Relaxed point defects in CuBS2 (I-42d)

Each is one defect in a periodic cell, named by the atoms that it adds and removes. Nearby atoms may have rearranged, and its site needn't be the most stable one. Unless it was free, the lattice is the bulk crystal's, which may come from another functional.

S in place of one B atom (B15Cu16S33, charge +1), loosely relaxed in r2SCAN+rVV10:
64
Lattice="-9.9456 0 0 0 -9.9456 0 -4.9728 -4.9728 9.0175" pbc="T T T"
B -7.477 -7.458 0.019
B -2.492 -7.446 0.015
B -2.501 -2.462 0.012
Cu -4.965 -9.875 0.065
S -8.439 -8.712 1.119
S -3.499 -8.652 1.141
S -6.468 -6.212 1.117
S -1.503 -6.199 1.123
S -8.405 -3.777 1.054
S -3.476 -3.737 1.116
S -6.41 -1.269 1.061
S -1.547 -1.212 1.108
B -7.405 -9.995 2.147
Cu -10.051 -2.625 2.059
B -2.53 -9.904 2.247
B -7.459 -4.986 2.234
Cu -9.99 -7.502 2.27
Cu -5.022 -7.462 2.279
B -2.502 -4.985 2.255
Cu -4.972 -2.522 2.258
S -8.582 -11.209 3.012
S -11.233 -8.987 3.311
S -8.744 -5.932 3.343
S -3.771 -10.913 3.372
S -6.284 -8.993 3.385
S -3.737 -5.974 3.394
S -11.219 -3.985 3.367
S -6.206 -4.026 3.371
B -5.001 -9.941 4.505
Cu -12.366 -7.501 4.469
Cu -7.429 -7.362 4.451
B -9.961 -4.954 4.507
B -4.961 -4.981 4.516
Cu -7.441 -2.513 4.472
Cu -2.533 -2.48 4.478
S -9.387 -10.32 4.84
S -5.98 -11.174 5.642
S -4.016 -8.679 5.615
S -10.955 -6.153 5.641
S -5.951 -6.191 5.644
S -8.967 -3.721 5.634
S -4.005 -3.706 5.631
S -11.028 -11.336 5.766
S -8.799 -8.323 5.867
Cu -12.453 -9.91 6.744
Cu -12.485 -4.959 6.748
B -9.981 -12.529 6.847
B -4.994 -12.42 6.768
Cu -7.531 -9.926 6.77
B -4.981 -7.455 6.761
Cu -7.445 -4.936 6.755
B -9.948 -7.263 6.863
S -11.235 -13.464 7.942
S -6.223 -13.393 7.904
S -8.74 -11.479 7.912
S -13.678 -11.446 7.88
S -11.167 -8.402 7.859
S -6.222 -8.429 7.907
S -13.682 -6.479 7.887
S -8.699 -6.351 7.976
Cu -9.955 -9.924 8.988
Cu -4.988 -9.944 9.006
B -12.416 -7.473 8.975
Cu -4.979 -4.966 9.005

S in place of one B atom (B15Cu16S33, charge +2, atomic moments summing to 0.8 μB), loosely relaxed in r2SCAN+rVV10:
64
Lattice="-9.9456 0 0 0 -9.9456 0 -4.9728 -4.9728 9.0175" pbc="T T T"
Cu -4.958 -9.896 0.007
B -7.468 -7.462 0.024
B -2.478 -2.47 0.029
S -8.418 -8.73 1.12
S -3.498 -8.654 1.122
S -6.465 -6.218 1.125
S -1.512 -6.201 1.115
S -8.395 -3.768 1.079
S -3.459 -3.734 1.123
S -6.383 -1.27 1.067
S -1.512 -1.213 1.132
Cu -9.981 -2.602 2.124
B -7.359 -9.978 2.153
B -2.566 -9.954 2.201
Cu -9.952 -7.464 2.206
Cu -5.007 -7.463 2.272
B -7.44 -4.988 2.251
B -2.495 -4.98 2.258
Cu -4.958 -2.527 2.259
S -8.529 -11.168 3.067
S -11.339 -8.847 3.249
S -3.752 -10.924 3.383
S -6.238 -8.989 3.382
S -3.743 -5.962 3.388
S -8.72 -5.949 3.358
S -11.193 -3.999 3.372
S -6.209 -4.008 3.386
S -9.987 -10.034 4.48
B -4.986 -9.946 4.515
Cu -12.434 -7.417 4.542
Cu -7.444 -7.415 4.472
B -9.937 -4.966 4.51
B -4.971 -4.979 4.52
Cu -7.434 -2.478 4.48
Cu -2.527 -2.519 4.467
S -3.999 -8.692 5.644
S -10.903 -6.195 5.649
S -5.957 -6.208 5.639
S -8.963 -3.7 5.625
S -4.005 -3.726 5.637
S -5.969 -11.179 5.653
S -11.132 -11.341 5.822
S -8.765 -8.466 5.872
Cu -12.46 -4.988 6.736
Cu -7.455 -4.941 6.744
B -9.95 -12.503 6.832
B -4.989 -12.441 6.769
Cu -12.505 -9.93 6.829
Cu -7.443 -9.934 6.823
B -4.974 -7.447 6.771
B -9.907 -7.351 6.855
S -11.232 -13.457 7.915
S -6.224 -13.416 7.899
S -13.706 -11.474 7.919
S -8.728 -11.459 7.894
S -11.158 -8.424 7.879
S -6.197 -8.418 7.929
S -13.668 -6.48 7.895
S -8.669 -6.393 7.955
B -7.459 -12.421 9.005
Cu -9.943 -9.937 9.013
Cu -4.974 -9.94 9.016
B -12.402 -7.471 8.986
Cu -14.913 -4.969 9.01

Cu in place of one S atom (B16Cu17S31, charge +1), relaxed in r2SCAN+rVV10:
64
Lattice="-9.9456 0 0 0 -9.9456 0 -4.9728 -4.9728 9.0175" pbc="T T T"
B -2.495 -7.452 0.006
B -7.456 -2.484 0.025
Cu -8.489 -8.698 1.128
S -3.461 -8.707 1.127
S -6.479 -6.223 1.123
S -1.514 -6.181 1.096
S -8.443 -3.727 1.128
S -3.47 -3.732 1.12
S -6.487 -1.226 1.146
S -1.508 -1.279 1.162
B -2.491 -9.96 2.25
Cu -5.003 -7.491 2.24
B -7.451 -4.973 2.234
Cu -4.957 -2.48 2.248
B -7.446 -10.048 2.341
B -2.497 -4.971 2.253
Cu -9.955 -2.522 2.284
Cu -10.113 -7.375 2.386
S -8.712 -10.974 3.416
S -3.731 -10.923 3.392
S -11.159 -9.005 3.36
S -6.235 -8.995 3.377
S -8.69 -5.976 3.366
S -3.741 -5.968 3.366
S -11.197 -4.015 3.394
S -6.212 -3.994 3.366
B -9.927 -9.969 4.533
B -4.971 -9.939 4.503
Cu -12.392 -7.464 4.463
Cu -7.442 -7.461 4.494
B -9.945 -4.997 4.516
B -4.961 -4.972 4.503
Cu -12.424 -2.484 4.503
Cu -7.456 -2.532 4.54
S -10.929 -11.191 5.646
S -5.948 -11.184 5.636
S -8.955 -8.697 5.636
S -3.992 -8.658 5.612
S -10.927 -6.223 5.641
S -5.952 -6.2 5.63
S -3.976 -3.726 5.637
S -8.962 -3.755 5.655
B -4.949 -12.415 6.737
Cu -12.443 -9.884 6.705
B -9.945 -12.438 6.766
Cu -7.463 -9.946 6.752
B -9.935 -7.464 6.771
B -4.97 -7.432 6.762
Cu -12.41 -4.957 6.772
Cu -7.422 -4.954 6.792
S -11.207 -13.392 7.917
S -6.186 -13.379 7.919
S -8.704 -11.458 7.882
S -13.656 -11.409 7.859
S -11.195 -8.435 7.905
S -6.213 -8.436 7.88
S -8.694 -6.479 7.893
S -13.658 -6.45 7.905
B -12.408 -12.326 8.934
Cu -5.134 -5.058 8.905
Cu -9.937 -9.946 9.01
Cu -4.96 -9.933 8.985
B -7.458 -7.475 9.016
Cu -9.951 -4.975 9.016

Cu in place of one S atom (B16Cu17S31, charge -1), loosely relaxed in r2SCAN+rVV10:
64
Lattice="-9.9456 0 0 0 -9.9456 0 -4.9728 -4.9728 9.0175" pbc="T T T"
Cu -5.102 -9.882 0.042
B -7.451 -2.473 0.037
B -2.486 -2.456 0.008
Cu -9.83 -9.783 0.168
Cu -7.944 -8.7 1.148
S -3.491 -8.699 1.127
S -6.494 -6.171 1.065
S -1.503 -6.232 1.117
S -8.458 -3.735 1.118
S -3.45 -3.737 1.111
S -1.491 -1.219 1.135
S -6.495 -1.296 1.207
Cu -9.838 -7.611 2.075
Cu -5.104 -7.528 2.225
B -7.452 -4.99 2.219
B -2.49 -5.01 2.24
B -2.49 -9.945 2.255
Cu -9.986 -2.518 2.256
Cu -4.943 -2.533 2.258
B -7.562 -10.122 2.416
S -11.152 -8.972 3.337
S -8.718 -6.014 3.316
S -3.733 -10.915 3.394
S -6.268 -9.063 3.419
S -3.767 -5.987 3.352
S -11.208 -4.036 3.381
S -6.224 -4.016 3.375
S -8.738 -11.081 3.524
B -9.95 -9.984 4.511
B -4.971 -9.923 4.534
Cu -12.398 -7.464 4.464
Cu -7.448 -7.46 4.49
B -9.951 -5.029 4.486
B -4.979 -4.983 4.505
Cu -2.481 -2.493 4.488
Cu -7.422 -2.591 4.599
S -10.943 -11.187 5.633
S -5.969 -11.181 5.639
S -8.976 -8.69 5.638
S -3.995 -8.628 5.62
S -10.948 -6.225 5.635
S -5.972 -6.194 5.645
S -3.996 -3.724 5.629
S -8.978 -3.805 5.655
B -9.954 -12.449 6.741
Cu -12.406 -9.853 6.677
B -4.983 -12.396 6.751
Cu -7.464 -9.917 6.766
B -9.953 -7.45 6.772
B -4.968 -7.4 6.789
Cu -12.432 -4.955 6.777
Cu -7.438 -4.955 6.808
S -13.707 -11.315 7.751
S -6.182 -13.404 7.935
S -11.25 -13.319 7.873
S -8.699 -11.465 7.86
S -11.204 -8.425 7.892
S -6.228 -8.401 7.888
S -8.74 -6.448 7.925
S -13.684 -6.415 7.957
B -12.558 -12.265 8.879
B -7.47 -12.438 9.015
Cu -9.928 -9.924 8.987
Cu -5.012 -9.936 8.991

Cu in place of one S atom (B16Cu17S31, charge -3), loosely relaxed in r2SCAN+rVV10:
64
Lattice="-9.9456 0 0 0 -9.9456 0 -4.9728 -4.9728 9.0175" pbc="T T T"
Cu -5.084 -9.866 0.013
B -7.444 -2.463 0.045
B -2.528 -2.463 0.039
Cu -9.968 -9.591 0.338
S -3.457 -8.702 1.106
S -6.493 -6.171 1.065
S -1.497 -6.234 1.143
S -8.447 -3.735 1.13
S -3.494 -3.733 1.136
S -1.5 -1.222 1.129
Cu -7.997 -8.682 1.154
S -6.443 -1.312 1.201
Cu -9.922 -7.691 2.024
Cu -5.082 -7.551 2.18
B -7.454 -5.011 2.21
B -2.518 -5.006 2.214
B -2.49 -9.954 2.272
Cu -9.987 -2.506 2.252
Cu -4.958 -2.547 2.294
B -7.479 -10.093 2.369
S -8.761 -6.038 3.298
S -3.78 -5.987 3.349
S -3.746 -10.911 3.407
S -6.242 -9.053 3.398
S -11.214 -8.982 3.409
S -11.223 -4.038 3.369
S -6.236 -4.028 3.386
S -8.716 -11.041 3.468
B -9.941 -9.985 4.489
Cu -7.449 -7.46 4.47
Cu -2.477 -7.446 4.484
B -9.968 -5.039 4.474
B -4.979 -4.986 4.508
Cu -2.486 -2.489 4.495
B -4.971 -9.89 4.552
Cu -7.403 -2.531 4.572
S -10.898 -11.191 5.612
S -5.944 -11.172 5.646
S -8.967 -8.688 5.633
S -10.963 -6.223 5.643
S -8.957 -3.792 5.592
S -3.996 -3.738 5.635
S -3.991 -8.618 5.656
S -5.969 -6.211 5.653
B -9.886 -12.444 6.674
Cu -12.398 -9.888 6.681
B -4.984 -12.428 6.766
Cu -7.44 -9.907 6.766
B -9.959 -7.452 6.764
B -4.966 -7.403 6.835
Cu -12.438 -4.956 6.836
Cu -7.468 -4.985 6.772
S -11.193 -13.303 7.845
S -8.686 -11.452 7.845
S -13.68 -11.361 7.768
S -6.216 -13.411 7.865
S -11.21 -8.43 7.887
S -6.234 -8.406 7.931
S -8.746 -6.465 7.922
S -13.709 -6.401 8.009
B -12.473 -12.331 8.858
B -7.439 -12.427 9.008
Cu -4.979 -9.959 9.003
Cu -9.933 -9.938 8.984

Cu in place of one S atom (B16Cu17S31, charge -2, atomic moments summing to 0.5 μB), loosely relaxed in r2SCAN+rVV10:
64
Lattice="-9.9456 0 0 0 -9.9456 0 -4.9728 -4.9728 9.0175" pbc="T T T"
Cu -5.087 -9.877 0.027
B -7.453 -2.463 0.043
B -2.506 -2.459 0.023
Cu -9.889 -9.68 0.254
S -3.476 -8.701 1.118
S -6.485 -6.163 1.067
S -1.5 -6.237 1.129
S -8.454 -3.731 1.127
S -3.473 -3.738 1.118
S -1.501 -1.219 1.129
Cu -7.965 -8.691 1.152
S -6.47 -1.303 1.202
Cu -9.886 -7.686 2.021
Cu -5.09 -7.536 2.209
B -7.456 -5.004 2.213
B -2.504 -5.013 2.222
B -2.493 -9.953 2.266
Cu -9.989 -2.508 2.257
Cu -4.954 -2.542 2.276
B -7.509 -10.102 2.396
S -8.744 -6.038 3.297
S -3.774 -5.987 3.349
S -3.738 -10.917 3.405
S -6.247 -9.06 3.414
S -11.19 -8.977 3.375
S -11.218 -4.041 3.372
S -6.235 -4.025 3.383
S -8.726 -11.051 3.493
B -9.949 -9.982 4.499
Cu -7.446 -7.46 4.477
Cu -2.467 -7.452 4.475
B -9.958 -5.037 4.473
B -4.979 -4.986 4.506
Cu -2.482 -2.496 4.494
B -4.966 -9.912 4.551
Cu -7.411 -2.553 4.579
S -10.921 -11.189 5.622
S -5.955 -11.177 5.648
S -8.974 -8.687 5.632
S -3.995 -8.621 5.647
S -10.958 -6.219 5.64
S -8.966 -3.8 5.615
S -4 -3.733 5.637
S -5.968 -6.201 5.65
B -9.923 -12.455 6.699
Cu -12.401 -9.872 6.683
B -4.983 -12.409 6.765
Cu -7.453 -9.91 6.765
B -9.959 -7.449 6.765
B -4.968 -7.393 6.82
Cu -12.436 -4.95 6.816
Cu -7.454 -4.97 6.789
S -8.693 -11.461 7.846
S -13.687 -11.345 7.768
S -6.206 -13.407 7.896
S -11.214 -13.309 7.861
S -11.212 -8.42 7.887
S -6.231 -8.406 7.91
S -8.743 -6.457 7.92
S -13.709 -6.389 7.998
B -12.493 -12.298 8.873
B -7.462 -12.431 9.007
Cu -4.993 -9.95 8.999
Cu -9.932 -9.928 8.973

B in place of one S atom (B17Cu16S31, charge -1), relaxed in r2SCAN+rVV10:
64
Lattice="-9.9456 0 0 0 -9.9456 0 -4.9728 -4.9728 9.0175" pbc="T T T"
B -2.501 -2.476 0.016
B -7.457 -2.445 0.036
B -7.477 -7.571 0.072
Cu -9.81 -9.648 0.295
B -8.187 -8.706 1.129
S -3.487 -8.697 1.128
S -6.471 -6.215 1.114
S -1.515 -6.235 1.13
S -8.444 -3.723 1.134
S -3.483 -3.727 1.13
S -6.469 -1.23 1.147
S -1.517 -1.21 1.122
Cu -9.812 -7.753 1.93
B -7.48 -9.84 2.192
B -7.461 -5.019 2.224
B -2.493 -4.985 2.242
B -2.506 -9.946 2.27
Cu -4.979 -7.449 2.262
Cu -5 -2.508 2.276
Cu -9.954 -2.445 2.251
S -8.755 -6.059 3.272
S -8.686 -10.906 3.388
S -3.747 -10.921 3.405
S -11.209 -8.965 3.384
S -6.195 -8.961 3.394
S -3.739 -5.955 3.389
S -11.194 -4.003 3.356
S -6.249 -4.027 3.387
Cu -7.453 -12.422 4.498
B -9.944 -9.961 4.488
B -4.979 -9.92 4.547
Cu -7.465 -7.455 4.492
Cu -2.495 -7.464 4.506
B -9.968 -5.031 4.458
B -4.981 -4.975 4.515
Cu -2.482 -2.491 4.499
S -10.926 -11.192 5.628
S -5.958 -11.181 5.649
S -8.977 -8.692 5.634
S -10.948 -6.222 5.63
S -5.969 -6.208 5.645
S -8.972 -3.762 5.572
S -4.003 -3.723 5.637
S -3.979 -8.664 5.693
B -9.957 -12.463 6.734
Cu -7.497 -4.97 6.733
B -4.975 -12.424 6.79
Cu -12.441 -9.979 6.779
Cu -7.467 -9.923 6.757
B -9.962 -7.465 6.763
B -4.986 -7.406 6.817
Cu -12.462 -4.982 6.767
S -11.177 -13.427 7.878
S -6.248 -13.426 7.878
S -13.664 -11.482 7.901
S -8.712 -11.46 7.859
S -11.225 -8.421 7.891
S -6.226 -8.423 7.914
S -8.716 -6.483 7.885
S -13.725 -6.38 8.009
B -7.476 -12.437 9.004
Cu -4.971 -9.961 9.009
Cu -9.954 -9.939 8.994
Cu -9.942 -4.977 9.006

B in place of one S atom (B17Cu16S31, charge -3), loosely relaxed in r2SCAN+rVV10:
64
Lattice="-9.9456 0 0 0 -9.9456 0 -4.9728 -4.9728 9.0175" pbc="T T T"
B -2.474 -7.476 0.018
Cu -5.029 -5.105 0.042
Cu -0.066 -4.923 0.026
Cu -9.739 -9.951 0.224
B -8.118 -7.295 0.513
B -8.387 -8.706 1.121
S -3.493 -8.698 1.121
S -8.437 -3.726 1.13
S -3.517 -3.727 1.131
S -6.627 -1.196 1.061
S -1.524 -1.248 1.095
S -6.633 -6.255 1.204
S -1.527 -6.207 1.171
B -8.119 -10.105 1.749
Cu -9.751 -7.478 2.021
B -2.479 -9.933 2.233
Cu -10.009 -2.532 2.244
Cu -5.041 -2.361 2.225
Cu -5.056 -7.49 2.289
B -2.521 -4.978 2.273
B -7.438 -4.944 2.304
S -8.766 -10.954 3.332
S -11.152 -8.929 3.308
S -3.684 -10.906 3.395
S -3.759 -5.965 3.388
S -8.698 -5.943 3.407
S -11.207 -4.015 3.399
S -6.178 -3.958 3.384
S -6.104 -9.042 3.485
Cu -7.358 -12.302 4.435
B -9.952 -9.966 4.445
Cu -12.419 -12.42 4.518
Cu -12.409 -7.458 4.477
Cu -7.4 -7.497 4.456
B -9.892 -4.981 4.521
B -4.957 -4.952 4.535
B -4.868 -9.846 4.563
S -8.829 -3.711 5.537
S -10.864 -11.202 5.607
S -8.945 -8.703 5.599
S -10.898 -6.227 5.627
S -5.929 -6.213 5.641
S -5.88 -11.175 5.667
S -3.862 -8.711 5.733
S -3.972 -3.719 5.677
B -9.828 -12.531 6.699
Cu -7.438 -9.95 6.721
B -9.925 -7.487 6.746
B -4.969 -12.419 6.833
Cu -12.341 -10.056 6.828
B -4.915 -7.456 6.759
Cu -7.432 -4.968 6.777
Cu -12.366 -4.94 6.788
S -11.073 -13.341 7.766
S -8.644 -11.465 7.867
S -11.142 -8.481 7.9
S -6.235 -8.423 7.877
S -13.657 -6.496 7.862
S -8.721 -6.473 7.881
S -6.169 -13.46 7.97
S -13.729 -11.417 7.95
B -12.403 -7.491 8.982
B -7.493 -7.458 9.008
Cu -10.024 -4.947 8.965

B in place of one S atom (B17Cu16S31, charge -2, atomic moments summing to 0.6 μB), loosely relaxed in r2SCAN+rVV10:
64
Lattice="-9.9456 0 0 0 -9.9456 0 -4.9728 -4.9728 9.0175" pbc="T T T"
Cu -0.001 -4.986 0
B -7.452 -2.458 0.014
B -2.492 -2.475 0.016
B -7.539 -7.566 0.117
Cu -9.818 -9.676 0.267
B -8.237 -8.705 1.119
S -3.488 -8.697 1.129
S -6.476 -6.198 1.123
S -1.499 -6.243 1.149
S -8.441 -3.723 1.133
S -3.473 -3.73 1.128
S -6.48 -1.246 1.134
S -1.508 -1.202 1.106
Cu -9.829 -7.75 1.959
B -7.549 -9.839 2.134
B -7.456 -5.005 2.245
B -2.486 -4.989 2.244
Cu -9.961 -2.45 2.24
Cu -5.007 -2.51 2.249
B -2.501 -9.95 2.264
Cu -5.007 -7.469 2.266
S -8.749 -6.014 3.314
S -8.702 -10.909 3.377
S -3.747 -10.931 3.391
S -11.212 -8.965 3.386
S -6.211 -8.987 3.39
S -3.743 -5.957 3.386
S -11.194 -3.996 3.364
S -6.237 -4.012 3.4
Cu -7.454 -12.404 4.49
B -9.948 -9.961 4.481
B -4.976 -9.92 4.528
Cu -7.452 -7.451 4.483
Cu -2.489 -7.456 4.509
B -9.943 -5.005 4.474
B -4.974 -4.97 4.523
Cu -2.485 -2.486 4.504
S -10.917 -11.192 5.63
S -5.951 -11.182 5.645
S -8.971 -8.689 5.623
S -10.937 -6.207 5.637
S -5.954 -6.215 5.648
S -8.955 -3.736 5.59
S -3.975 -8.683 5.678
S -3.994 -3.725 5.652
B -9.942 -12.462 6.745
Cu -7.484 -4.973 6.736
B -4.977 -12.421 6.798
Cu -12.441 -9.988 6.772
Cu -7.471 -9.932 6.75
B -9.956 -7.464 6.757
B -4.962 -7.436 6.808
Cu -12.443 -4.972 6.799
S -11.179 -13.392 7.888
S -6.24 -13.427 7.885
S -13.673 -11.473 7.904
S -8.701 -11.46 7.872
S -11.211 -8.436 7.876
S -6.229 -8.436 7.908
S -8.713 -6.482 7.886
S -13.718 -6.422 7.968
B -7.462 -12.436 9.015
Cu -9.951 -9.942 9.002
Cu -9.962 -4.969 9.001

B in place of one Cu atom (B17Cu15S32, charge +2), loosely relaxed in r2SCAN+rVV10:
64
Lattice="-9.9456 0 0 0 -9.9456 0 -4.9728 -4.9728 9.0175" pbc="T T T"
B -9.938 -9.944 0
Cu -4.971 -9.935 0.025
B -2.463 -7.51 0.088
B -7.465 -2.439 0.095
S -8.617 -8.838 1.064
S -6.546 -6.275 1.097
S -1.459 -6.218 1.111
S -8.469 -3.711 1.124
S -3.398 -3.672 1.095
S -1.318 -1.105 1.054
S -3.449 -8.712 1.164
S -6.482 -1.227 1.173
Cu -5.017 -7.479 2.229
B -7.479 -4.985 2.233
B -2.463 -4.974 2.227
Cu -4.933 -2.482 2.229
B -7.519 -10.04 2.312
B -2.421 -9.863 2.299
Cu -9.931 -7.471 2.265
Cu -9.973 -2.483 2.264
S -3.738 -5.955 3.326
S -6.217 -3.993 3.323
S -3.688 -10.906 3.367
S -6.265 -8.979 3.371
S -11.171 -8.927 3.449
S -8.715 -5.956 3.374
S -11.186 -3.999 3.37
S -8.735 -10.969 3.454
B -4.972 -4.972 4.445
Cu -12.381 -12.405 4.47
B -4.975 -9.945 4.511
Cu -7.505 -7.474 4.483
Cu -2.503 -7.404 4.522
B -9.948 -4.972 4.514
Cu -7.443 -2.532 4.52
B -9.95 -9.946 4.579
S -5.941 -11.235 5.645
S -4.011 -8.64 5.644
S -10.926 -6.214 5.647
S -5.994 -6.188 5.565
S -8.971 -3.727 5.647
S -3.95 -3.739 5.563
S -10.937 -11.18 5.696
S -8.959 -8.703 5.695
B -4.887 -12.496 6.715
B -5.06 -7.391 6.716
Cu -12.452 -4.995 6.724
Cu -7.464 -4.96 6.729
B -9.947 -12.448 6.792
Cu -7.446 -9.992 6.776
Cu -12.471 -9.899 6.769
B -9.955 -7.446 6.789
S -13.692 -11.466 7.847
S -6.213 -8.421 7.847
S -11.217 -13.451 7.896
S -8.646 -11.52 7.918
S -11.255 -8.381 7.92
S -8.693 -6.449 7.898
S -6.092 -13.602 7.961
S -13.809 -6.3 7.957
B -12.486 -12.449 8.931
B -7.411 -7.444 8.934
Cu -9.941 -9.944 9.016
Cu -4.961 -9.924 8.966

B in place of one Cu atom (B17Cu15S32, charge +1, atomic moments summing to 0.5 μB), loosely relaxed in r2SCAN+rVV10:
64
Lattice="-9.9456 0 0 0 -9.9456 0 -4.9728 -4.9728 9.0175" pbc="T T T"
B -9.954 -9.964 0.111
B -2.46 -7.52 0.08
B -7.475 -2.429 0.085
S -8.519 -8.759 0.992
S -1.417 -1.184 0.994
S -6.459 -6.202 1.11
S -1.479 -6.227 1.125
S -8.453 -3.71 1.132
S -3.477 -3.734 1.113
S -3.465 -8.717 1.156
S -6.475 -1.218 1.16
B -2.423 -9.909 2.247
Cu -9.897 -7.474 2.228
B -7.442 -4.964 2.243
B -2.497 -4.99 2.24
Cu -9.995 -2.478 2.231
B -7.518 -9.981 2.253
Cu -5.011 -7.489 2.252
Cu -4.944 -2.459 2.253
S -8.734 -10.945 3.394
S -3.683 -10.906 3.371
S -6.265 -8.977 3.376
S -11.164 -8.946 3.389
S -8.702 -5.952 3.361
S -3.745 -5.974 3.362
S -11.193 -4.001 3.354
S -6.206 -3.977 3.359
B -9.947 -9.947 4.532
B -4.973 -9.942 4.518
Cu -7.49 -7.462 4.492
Cu -2.49 -7.456 4.507
B -9.946 -4.975 4.499
B -4.971 -4.973 4.481
Cu -12.394 -2.474 4.472
Cu -7.451 -2.486 4.504
S -10.942 -6.206 5.634
S -5.997 -6.182 5.605
S -8.954 -3.731 5.631
S -3.947 -3.742 5.6
S -10.927 -11.182 5.661
S -5.932 -11.238 5.653
S -8.971 -8.7 5.661
S -4.021 -8.637 5.658
Cu -7.468 -9.988 6.743
Cu -12.454 -9.91 6.741
B -4.877 -12.493 6.764
B -9.931 -12.446 6.767
B -9.97 -7.448 6.766
B -5.074 -7.394 6.769
Cu -12.447 -4.999 6.78
Cu -7.475 -4.952 6.784
S -11.183 -13.412 7.89
S -8.635 -11.524 7.894
S -13.658 -11.448 7.87
S -6.247 -8.454 7.868
S -11.271 -8.374 7.894
S -8.724 -6.488 7.889
S -6.073 -13.594 8.001
S -13.835 -6.306 7.999
Cu -9.942 -14.913 9.017
B -12.394 -12.388 8.979
Cu -9.938 -9.939 8.993
Cu -4.964 -9.934 8.993
B -7.499 -7.51 8.971
